Relaxed surfaces of TlPd2O4 (I41/a)

Miller indices refer to the conventional cell with roughly a = 5.8 Å, c = 9.9 Å. A slab's termination, or an adsorbate's site, needn't be the most stable one. Unless it was free, the lattice is the bulk crystal's, which may come from another functional.

A (110) slab (24 O, 12 Pd and 6 Tl atoms), relaxed in r2SCAN with the first 17 atoms held:
42
Lattice="6.524 0 0 -1.4658 6.3572 0 0 0 27.0153" pbc="T T F"
Tl 4.893 0 11.132
O -0.539 6.202 11.262
O 5.883 1.974 11.691
Pd 1.265 1.589 12.147
Pd 0.532 4.768 12.147
O 3.17 1.205 12.603
O 1.602 3.334 13.032
Tl 4.16 3.179 13.163
O 3.434 5.637 13.293
O -0.663 4.587 13.722
Pd 0 0 14.178
Pd 3.262 0 14.178
O 5.721 1.77 14.634
O 1.624 0.721 15.063
Tl 0.898 3.179 15.194
O 3.456 3.023 15.324
O 1.889 5.153 15.753
O 3.901 3.037 7.13
Pd 4.011 4.676 8.02
Pd 4.633 1.598 8.077
O -0.616 4.529 8.555
O 5.572 0.084 8.903
Tl 1.472 0.208 9.156
O 0.955 2.458 9.207
O 3.36 1.415 9.593
Pd -0.652 3.226 10.125
Pd 2.564 3.19 10.066
O 1.75 4.952 10.558
O 4.193 3.929 10.972
Pd 4.497 1.576 16.177
Pd 3.82 4.782 16.192
O -0.819 4.398 16.752
O 5.61 0.153 17.053
Tl 1.591 0.004 17.246
O 0.851 2.457 17.434
O 3.219 1.446 17.753
Pd 2.465 3.267 18.229
Pd 5.684 3.044 18.262
O 1.624 5.027 18.775
O 4.109 3.901 18.988
Tl 4.584 0.053 19.174
O 5.825 1.618 19.613

A (110) slab (48 O, 24 Pd and 12 Tl atoms), relaxed in r2SCAN:
84
Lattice="8.124 0 0 0 10.2103 0 0 0 26.586" pbc="T T F"
O 6.897 0.939 7.317
Tl 1.117 3.7 7.277
O 2.37 5.893 7.403
O 3.274 3.201 7.739
O 8.113 7.978 7.758
Pd 6.307 2.494 8.237
Pd 3.959 5.019 8.189
Pd 0.129 10.118 8.185
Pd 1.882 7.544 8.368
O 4.809 6.805 8.556
O 0.942 1.64 8.74
O 5.668 4.293 8.941
O 1.636 9.33 9.15
Tl 3.126 1.372 9.214
Tl 6.938 6.56 9.197
O 4.45 9.505 9.329
O 0.411 4.289 9.455
O 5.263 1.798 9.774
O 1.066 6.815 9.959
Pd 3.986 7.729 10.126
Pd 6.018 0.026 10.244
Pd 0.022 2.53 10.297
Pd 1.997 5.111 10.281
O 2.932 3.404 10.712
O 6.907 8.508 10.7
O 3.611 5.981 11.066
O 7.626 0.809 11.164
Tl 5.096 3.97 11.181
Tl 0.968 9.052 11.312
O 2.481 0.845 11.376
O 6.528 5.966 11.401
O 7.223 3.398 11.816
O 3.157 8.507 11.772
Pd 4.044 0.014 12.276
Pd 2.026 2.565 12.261
Pd 8.106 5.133 12.277
Pd 6.088 7.691 12.326
O 4.931 1.751 12.694
O 0.895 6.851 12.757
O 1.58 4.307 13.129
Tl 3.085 6.425 13.248
O 5.61 9.419 13.207
Tl 7.07 1.32 13.338
O 4.545 4.314 13.379
O 0.451 9.412 13.457
O 1.136 1.746 13.829
O 5.224 6.856 13.892
Pd 2.049 0.028 14.309
Pd 4.067 2.586 14.26
Pd 6.111 5.119 14.31
Pd 0.005 7.67 14.325
O 6.998 3.401 14.814
O 2.932 8.503 14.77
O 3.627 0.861 15.185
O 7.674 5.95 15.21
Tl 1.063 3.947 15.274
O 2.529 5.914 15.422
Tl 5.059 9.076 15.405
O 6.544 0.876 15.52
O 3.248 3.403 15.886
O 7.223 8.509 15.874
Pd 0.034 0.005 16.305
Pd 4.137 5.131 16.342
Pd 2.009 7.635 16.289
Pd 6.169 2.624 16.46
O 0.965 1.71 16.627
O 4.892 6.904 16.812
O 1.62 9.394 17.131
O 5.705 4.4 17.256
Tl 3.217 1.455 17.389
O 0.395 4.225 17.436
Tl 7.029 6.477 17.372
O 4.487 9.398 17.645
O 1.089 6.746 17.846
O 5.346 1.7 18.03
Pd 0.149 2.439 18.218
Pd 3.848 7.6 18.349
Pd 1.902 5.012 18.401
Pd 6.196 10.124 18.397
O 2.042 2.873 18.828
O 6.881 8.306 18.847
O 7.785 0.788 19.183
O 3.258 6.044 19.269
Tl 0.914 8.805 19.309

A (101) slab (24 O, 12 Pd and 6 Tl atoms), relaxed in r2SCAN with the first 16 atoms held:
42
Lattice="5.7445 0 0 -2.8723 5.8577 0 0 0 28.8578" pbc="T T F"
O -0.488 1.471 11.645
O -0.304 4.084 12.207
Tl 1.436 0.52 12.409
O 2.384 2.905 12.451
Pd 1.436 4.561 13.035
O 3.36 0.361 13.619
Tl 4.308 2.745 13.661
O 3.176 5.039 13.864
O 0.488 1.794 14.425
Pd 0 0.224 15.538
Pd 2.872 0.224 15.538
Pd 1.436 3.153 15.538
O -0.304 4.109 15.516
O 3.176 2.197 15.56
O 2.384 4.512 16.651
O -0.304 1.267 17.213
O 2.545 1.077 7.238
O 2.332 5.591 7.401
Tl 1.604 3.503 7.693
Pd 4.282 1.407 8.029
O 3.59 3.166 8.628
Tl -1.481 5.735 8.634
O 0.293 1.992 8.829
O 0.421 4.628 9.443
O 2.585 1.087 10.542
Pd -0.016 3.037 10.526
Pd 2.931 3.051 10.54
O 3.193 5.03 10.53
Pd 4.309 0.104 10.553
Tl -1.446 3.582 17.384
O 2.391 0.087 17.463
Pd 1.436 1.753 18.01
O 0.497 3.41 18.586
O 3.189 2.22 18.836
Tl 1.423 5.842 18.757
O 3.317 4.812 19.526
O -0.279 1.326 20.533
Pd -0.04 3.234 20.478
Pd 2.86 3.191 20.545
Pd 1.39 0.352 20.597
O 0.189 5.156 20.568
O 2.281 1.738 21.579

A (121) slab (40 O, 20 Pd and 10 Tl atoms), relaxed in r2SCAN with the first 23 atoms held:
70
Lattice="6.524 0 0 1.0633 10.3649 0 0 0 26.1813" pbc="T T F"
Pd 2.529 4.516 10.937
Pd 5.791 4.516 10.937
Pd 3.061 9.699 10.937
O 2.335 1.286 11.068
Tl 4.893 1.194 11.248
O 6.594 2.709 11.211
O 0.891 5.526 11.469
O 4.966 9.523 11.507
Pd 3.794 6.774 12.183
O 2.621 4.025 12.858
O 6.696 8.023 12.897
Tl 1.631 1.99 13.117
O 6.454 0.475 13.154
O 4.189 1.898 13.298
Pd 4.527 3.85 13.428
Pd 1.796 9.032 13.428
Pd 5.058 9.032 13.428
O 4.864 5.802 13.559
Tl 0.898 5.71 13.74
O 2.599 7.225 13.703
O 6.432 3.675 13.999
O 3.42 10.042 13.96
Pd 5.259 0.926 14.674
Pd 6.509 8.423 7.404
O 2.697 9.602 7.73
O 5.061 5.314 7.77
O 2.583 1.907 8.129
Tl 4.312 3.285 8.243
Pd 3.289 0.052 8.332
O 6.684 3.26 8.321
Pd 6.958 5.181 8.396
Pd 0.136 0.143 8.499
O 0.887 7.122 8.516
O 5.043 8.57 8.643
Tl 3.606 6.823 8.8
O 4.929 1.019 8.958
O 2.379 4.974 8.964
Pd 1.292 2.304 9.667
O 1.154 9.876 10.374
O 4.161 3.489 10.484
O 5.019 6.342 10.671
Tl 6.807 7.761 10.675
O 2.736 7.74 10.781
O 5.156 8.556 15.343
O 1.645 2.195 15.376
Tl 4.201 6.506 15.604
O 2.458 5.032 15.656
O 6.711 6.422 15.796
Pd 3.274 3.222 15.862
Pd 6.538 3.197 15.916
Pd 7.063 8.389 15.895
O 7.403 10.326 16.019
O 4.073 1.424 16.163
O 4.9 4.24 16.344
Tl 3.458 10.27 16.342
O 2.444 8.204 16.446
Pd 1.242 5.418 17.192
O 6.637 2.757 17.883
O 4.157 6.787 17.878
Tl 5.593 0.758 18.114
O 5.134 9.579 18.124
O 1.604 0.679 18.263
Pd 2.472 7.671 18.338
Pd 2.065 2.552 18.381
Pd 5.826 7.758 18.365
O 2.393 4.458 18.459
Tl 4.826 4.374 18.617
O 6.459 5.846 18.66
O 3.973 2.429 18.984
O 0.929 8.557 18.973

A (112) slab (32 O, 16 Pd and 8 Tl atoms), relaxed in r2SCAN with the first 23 atoms held:
56
Lattice="6.524 0 0 0 8.124 0 0 0 26.6304" pbc="T T F"
O 4.065 7.668 10.944
O 3.903 2.487 11.148
O 2.357 4.947 11.632
O 6.33 6.978 12.197
Tl 5.626 1.015 12.353
Pd 0.733 4.062 12.353
Pd 3.995 4.062 12.353
Tl 2.364 7.108 12.353
O 1.66 1.146 12.508
O 5.633 3.177 13.073
O 4.087 5.637 13.557
O 3.925 0.456 13.761
Pd 2.73 2.031 13.942
Pd 5.992 6.093 13.942
O 1.536 3.606 14.123
O 1.373 6.549 14.327
O 6.352 0.885 14.811
O 3.801 2.916 15.376
Pd 1.466 0 15.531
Pd 4.728 0 15.531
Tl 6.359 3.046 15.531
Tl 3.097 5.077 15.531
O 5.655 5.208 15.687
O 2.615 5.558 7.195
O 2.338 0.48 7.51
Pd 1.236 1.972 7.675
Pd 4.326 6.1 7.706
O 6.51 3.453 7.757
O 6.165 6.614 7.927
O 4.824 0.894 8.536
Tl 1.355 5.067 8.861
O 2.348 2.915 8.998
Pd 3.177 0.004 9.174
Pd 6.431 8.072 9.181
Tl 4.991 3.013 9.261
O 4.161 5.157 9.398
O 1.564 7.176 9.83
O 0.116 1.53 10.393
O 6.461 4.521 10.569
Pd 2.005 2.03 10.75
Pd 5.249 6.085 10.78
O 3.093 7.214 16.219
O 1.564 1.624 16.669
O 1.427 4.59 17.003
Pd 3.451 2.02 17.148
Pd 0.164 6.114 17.206
O 5.461 7.658 17.363
O 5.331 2.465 17.585
O 3.847 5.042 18.299
Tl 3.405 7.187 18.493
Tl 0.52 0.975 18.563
Pd 2.216 3.981 18.725
O 1.116 6.973 18.732
Pd 5.528 4.031 18.771
O 3.079 1.123 18.905
O 0.6 3.077 19.381

A (121) slab (80 O, 40 Pd and 20 Tl atoms), relaxed in r2SCAN:
140
Lattice="10.4193 0 0 -1.3315 12.9799 0 0 0 26.8569" pbc="T T F"
Pd 7.658 7.512 7.445
O 5.046 1.97 7.832
O 9.124 4.86 7.758
O 4.472 8.562 7.84
O 8.385 11.285 7.856
O 1.447 4.137 8.136
O 0.768 10.623 8.134
Tl 3.009 2.608 8.218
O 3.158 0.225 8.334
O 2.614 6.7 8.349
Tl 2.389 9.1 8.272
Pd 10.03 3.299 8.405
Pd 4.548 6.645 8.419
Pd -0.999 9.755 8.407
Pd 5.086 0.067 8.471
Pd -0.55 6.436 8.499
O 6.508 6.413 8.519
Pd -1.316 12.926 8.497
O 8.293 2.384 8.647
O 5.694 12.74 8.581
Tl 6.514 3.534 8.755
O 7.647 8.907 8.753
Tl 5.836 10.371 8.798
O 0.718 1.734 8.937
O 4.604 4.656 8.955
O 0.164 8.224 8.973
O 3.69 11.115 9
Pd 1.745 5.465 9.634
Pd 1.02 11.962 9.636
O 9.234 6.393 10.378
O 8.577 12.856 10.387
Tl 7.743 0.632 10.49
O 3.214 2.754 10.471
O 2.509 9.209 10.541
O 6.087 2.177 10.707
Tl 7.036 7.059 10.708
O 5.431 8.685 10.715
O 7.277 4.609 10.806
Pd 4.104 4.479 10.918
Pd 9.251 4.47 10.916
O 6.623 11.081 10.863
Pd 4.354 1.216 10.976
O 0.825 4.307 11.003
Pd 3.708 7.71 11.012
O 0.16 10.795 11.044
Pd 3.348 10.954 10.977
Pd 8.59 10.952 10.979
O 2.628 0.236 11.16
Tl 0.989 1.814 11.214
O 1.992 6.699 11.188
Tl 0.329 8.286 11.257
O 9.274 2.551 11.459
O 4.913 6.203 11.5
O 4.191 12.675 11.488
O 8.62 9.045 11.552
Pd 6.454 3.434 12.196
Pd 5.781 9.912 12.228
O 8.005 0.631 12.81
O 3.612 4.308 12.837
O 2.94 10.789 12.911
O 7.331 7.155 12.952
O 0.462 0.109 13.111
Tl 1.482 5.073 13.058
O -0.201 6.598 13.139
Tl 0.787 11.541 13.114
O 1.655 2.523 13.258
O 0.98 9.007 13.304
Pd 3.63 2.381 13.396
Pd 8.826 2.364 13.376
Pd 8.503 5.625 13.428
Pd 7.837 12.115 13.428
Pd 2.956 8.869 13.461
Pd 8.179 8.886 13.481
O 5.607 2.243 13.553
O 4.932 8.727 13.599
O 6.787 4.652 13.718
O 6.125 11.141 13.745
Tl 4.468 12.689 13.743
Tl 5.104 6.177 13.799
O 3.647 0.461 13.946
O 9.675 4.095 13.905
O 2.974 6.942 14.02
O 9.001 10.619 14.047
Pd 0.806 1.337 14.629
Pd 0.132 7.816 14.661
O 8.385 2.205 15.304
O 1.673 5.046 15.357
O 7.732 8.699 15.398
O 1.064 11.554 15.369
Tl 6.257 2.963 15.6
Tl 5.597 9.436 15.642
O 4.594 4.551 15.669
O 3.959 11.013 15.697
O 6.426 0.455 15.813
Pd 2.879 3.54 15.845
Pd 3.238 0.296 15.88
Pd 8.415 0.298 15.878
Pd 2.483 6.77 15.939
Pd 7.755 6.78 15.941
O 5.761 6.943 15.854
Pd 2.232 10.034 15.881
O 10.383 0.169 15.994
O 1.156 2.564 16.142
Tl 9.969 4.191 16.149
O 9.728 6.641 16.051
O 0.5 9.073 16.15
O 4.077 2.04 16.316
O 3.373 8.496 16.386
Tl 9.262 10.618 16.367
O 7.772 4.857 16.479
O 7.097 11.374 16.47
Pd 4.842 5.785 17.223
Pd 4.235 12.268 17.221
O 2.897 0.135 17.856
O 6.422 3.026 17.884
O 1.982 6.594 17.902
O 5.868 9.516 17.92
Tl 0.75 0.879 18.059
O 9.359 2.343 18.104
Tl 0.072 7.716 18.102
O 8.713 8.866 18.21
O 0.079 4.837 18.338
O -0.439 11.49 18.275
Pd 7.585 1.495 18.45
Pd 2.039 4.605 18.437
Pd 7.136 4.814 18.358
Pd 1.5 11.183 18.386
Pd 6.571 11.303 18.36
O 3.973 4.55 18.508
Pd 6.976 7.951 18.452
O 3.428 11.025 18.523
Tl 4.197 2.149 18.585
Tl 3.578 8.642 18.639
O 5.818 0.627 18.722
O 5.139 7.113 18.721
O 2.115 2.688 19.017
O 1.54 9.28 19.025
O 7.29 12.945 19.001
O 7.882 6.39 19.099
Pd 9.347 3.737 19.412
